Relaxed surfaces of SnTeLi2O6 (Pnn2)

Miller indices refer to the conventional cell with roughly a = 5.2 Å, b = 4.9 Å, c = 8.5 Å. A slab's termination, or an adsorbate's site, needn't be the most stable one. Unless it was free, the lattice is the bulk crystal's, which may come from another functional.

A (010) slab (12 Li, 36 O, 6 Sn and 6 Te atoms), relaxed in r2SCAN+rVV10:
60
Lattice="5.1947 0 0 0 8.5239 0 0 0 28.7596" pbc="T T F"
O 3.36 5.651 7.276
O 0.939 7.146 7.302
O 3.5 0.02 7.382
Li 5.051 5.333 8.064
Te 2.599 6.98 8.237
Li 2.715 1.638 8.446
Sn 5.155 8.453 8.518
O 1.79 0.035 9.29
O 4.402 1.549 9.472
O 1.671 5.814 9.503
O 4.116 7.071 9.506
O 1.628 2.869 9.624
O 4.385 4.241 9.663
Te 0.021 2.81 10.685
Sn 2.61 4.444 10.658
Li 0.044 6.081 10.723
Li 2.535 0.939 10.815
O 3.575 2.835 11.675
O 0.863 4.208 11.726
O 0.831 1.467 11.806
O 3.44 5.697 12.059
O 0.988 7.093 12.14
O 3.445 8.472 12.145
Sn 0.014 0.142 13.147
Li 2.676 2 13.187
Li 0.005 5.196 13.163
Te 2.61 7.032 13.163
O 4.226 7.11 14.19
O 1.764 8.475 14.174
O 1.762 5.756 14.337
O 4.359 1.494 14.423
O 1.629 2.848 14.57
O 4.362 4.213 14.585
Li 2.602 0.934 15.596
Te 0.012 2.77 15.596
Sn 2.612 4.404 15.612
Li 0.079 6.262 15.573
O 3.586 2.831 16.62
O 0.848 4.21 16.614
O 0.843 1.435 16.7
O 3.428 5.729 16.953
O 3.46 8.47 17.034
O 0.978 7.097 17.084
Li 5.132 5.201 17.945
Li 2.642 1.819 18.036
Sn 0.013 0.182 18.102
Te 2.619 7.072 18.075
O 4.226 7.131 19.135
O 1.788 8.503 19.097
O 4.268 1.552 19.257
O 1.519 2.809 19.254
O 1.804 5.811 19.288
O 4.387 4.297 19.47
Sn 2.558 4.191 20.242
Li 0.118 5.9 20.314
Te 0.002 2.718 20.523
Li 2.453 1.071 20.696
O 0.903 4.282 21.377
O 0.763 1.389 21.483
O 3.536 2.884 21.458

A (012) slab (16 Li, 48 O, 8 Sn and 8 Te atoms), relaxed in r2SCAN+rVV10 with the first 29 atoms held:
80
Lattice="5.1947 0 0 0 12.9552 0 0 0 26.8114" pbc="T T F"
O 3.44 8.305 11.109
Te 0 3.66 11.235
O 1.759 12.153 11.382
Li 0 7.098 11.463
O 4.356 5.372 11.648
O 3.576 2.928 11.954
Li 2.597 1.264 12.2
O 0.979 9.111 12.211
Sn 2.597 4.729 12.459
O 1.755 6.584 12.612
O 4.352 12.946 12.713
Te 2.597 8.3 12.84
O 0.838 3.839 12.987
Li 2.597 11.739 13.068
O 3.436 10.013 13.252
O 4.216 7.569 13.559
O 1.619 0.797 13.816
Li 0 5.905 13.805
Sn 0 9.37 14.063
O 0.842 11.225 14.216
O 3.44 4.631 14.318
Te 0 12.941 14.445
O 1.759 8.48 14.592
Li 0 3.424 14.673
O 4.356 1.698 14.857
O 3.576 12.21 15.164
O 0.979 5.438 15.421
Li 2.597 10.546 15.41
Sn 2.597 1.055 15.668
O 4.442 2.346 6.602
Li 3.082 1.359 7.39
O 1.532 8 7.42
O 0.479 5.487 7.467
Sn 0.279 3.418 7.732
O 3.328 12.097 7.898
Li 5.054 11.313 8.1
O 2.096 3.041 8.181
Te 0.044 7.161 8.192
O 4.346 8.889 8.248
O 3.566 6.527 8.83
Li 2.756 4.732 8.964
O 0.943 12.784 8.997
Sn 2.608 8.397 9.193
O 1.755 10.214 9.422
O 4.416 3.638 9.498
Te 2.592 11.988 9.579
Li 2.576 2.481 9.919
O 0.906 7.362 9.853
O 3.413 0.771 10.096
O 4.202 11.249 10.37
O 1.623 4.493 10.624
Li 0.151 9.776 10.598
Sn 5.192 0.09 10.814
O 0.848 1.949 11.04
O 1.76 2.885 15.908
Te 2.617 4.653 16.05
O 4.403 9.295 16.001
O 0.844 0.162 16.208
Li 2.61 7.952 16.169
O 3.486 6.34 16.405
O 4.197 3.855 16.805
Li 0.108 2.328 16.996
O 1.645 10.279 17.04
Sn 0.031 5.703 17.38
O 0.947 7.619 17.426
O 3.364 0.892 17.594
Te 0.098 9.296 17.711
Li 5.004 12.737 17.701
O 1.815 4.766 17.825
O 4.429 11.038 18.108
O 3.694 8.642 18.567
O 0.627 1.294 18.693
Li 2.929 6.832 18.679
Sn 2.665 10.416 18.788
O 4.337 5.692 19.085
Te 2.354 1.03 19.166
Li 3.275 4.201 19.177
O 1.023 9.512 19.433
O 2.441 12.233 19.803
O 3.068 2.37 20.118

A (010) slab (20 Li, 60 O, 10 Sn and 10 Te atoms), relaxed in r2SCAN+rVV10 with the first 40 atoms held:
100
Lattice="5.1947 0 0 0 8.5239 0 0 0 38.5156" pbc="T T F"
O 4.352 1.47 14.457
O 1.619 2.831 14.575
O 4.356 4.208 14.581
Li 2.597 0.942 15.599
Te 0 2.771 15.599
Sn 2.597 4.396 15.599
Li 0 6.183 15.599
O 3.576 2.831 16.623
O 0.838 4.208 16.617
O 0.842 1.47 16.742
O 3.44 5.732 16.896
O 0.979 7.093 17.014
O 3.436 8.47 17.02
Sn 0 0.134 18.038
Li 2.597 1.921 18.038
Li 0 5.204 18.038
Te 2.597 7.033 18.038
O 4.216 7.093 19.062
O 1.759 8.47 19.056
O 1.755 5.732 19.181
O 4.352 1.47 19.335
O 1.619 2.831 19.453
O 4.356 4.208 19.459
Li 2.597 0.942 20.477
Te 0 2.771 20.477
Sn 2.597 4.396 20.477
Li 0 6.183 20.477
O 3.576 2.831 21.501
O 0.838 4.208 21.495
O 0.842 1.47 21.62
O 3.44 5.732 21.774
O 0.979 7.093 21.892
O 3.436 8.47 21.898
Sn 0 0.134 22.916
Li 2.597 1.921 22.916
Li 0 5.204 22.916
Te 2.597 7.033 22.916
O 4.216 7.093 23.94
O 1.759 8.47 23.934
O 1.755 5.732 24.059
O 3.35 5.643 7.276
O 0.927 7.138 7.303
O 3.488 0.012 7.388
Li 5.038 5.322 8.07
Te 2.586 6.969 8.238
Li 2.705 1.628 8.451
Sn 5.142 8.442 8.522
O 1.777 0.023 9.295
O 4.388 1.531 9.489
O 1.657 5.8 9.501
O 4.103 7.058 9.508
O 1.617 2.853 9.635
O 4.372 4.224 9.665
Te 0.009 2.799 10.695
Sn 2.598 4.435 10.662
Li 0.031 6.072 10.726
Li 2.525 0.929 10.814
O 3.564 2.83 11.688
O 0.851 4.203 11.729
O 0.821 1.463 11.825
O 3.431 5.697 12.051
O 0.978 7.092 12.138
O 3.435 8.471 12.155
Sn 0.003 0.13 13.16
Li 2.642 1.968 13.177
Li 5.193 5.2 13.161
Te 2.597 7.023 13.164
O 4.214 7.093 14.19
O 1.757 8.469 14.179
O 1.747 5.734 14.315
O 4.344 1.472 24.2
O 1.617 2.831 24.326
O 4.354 4.207 24.337
Li 0.045 6.23 25.339
Li 2.596 0.938 25.354
Te 0 2.761 25.352
Sn 2.6 4.392 25.356
O 3.575 2.83 26.378
O 0.837 4.209 26.361
O 0.834 1.435 26.464
O 3.418 5.725 26.691
O 0.967 7.092 26.828
O 3.448 8.465 26.786
Li 5.122 5.191 27.701
Li 2.629 1.81 27.789
Te 2.606 7.061 27.82
Sn 0.001 0.173 27.854
O 4.214 7.115 28.881
O 1.774 8.486 28.85
O 4.255 1.538 29.014
O 1.506 2.796 29.008
O 1.791 5.793 29.027
O 4.375 4.285 29.221
Sn 2.545 4.18 29.993
Li 0.108 5.89 30.064
Te 5.184 2.707 30.278
Li 2.44 1.06 30.446
O 0.89 4.274 31.128
O 0.752 1.381 31.24
O 3.524 2.876 31.213
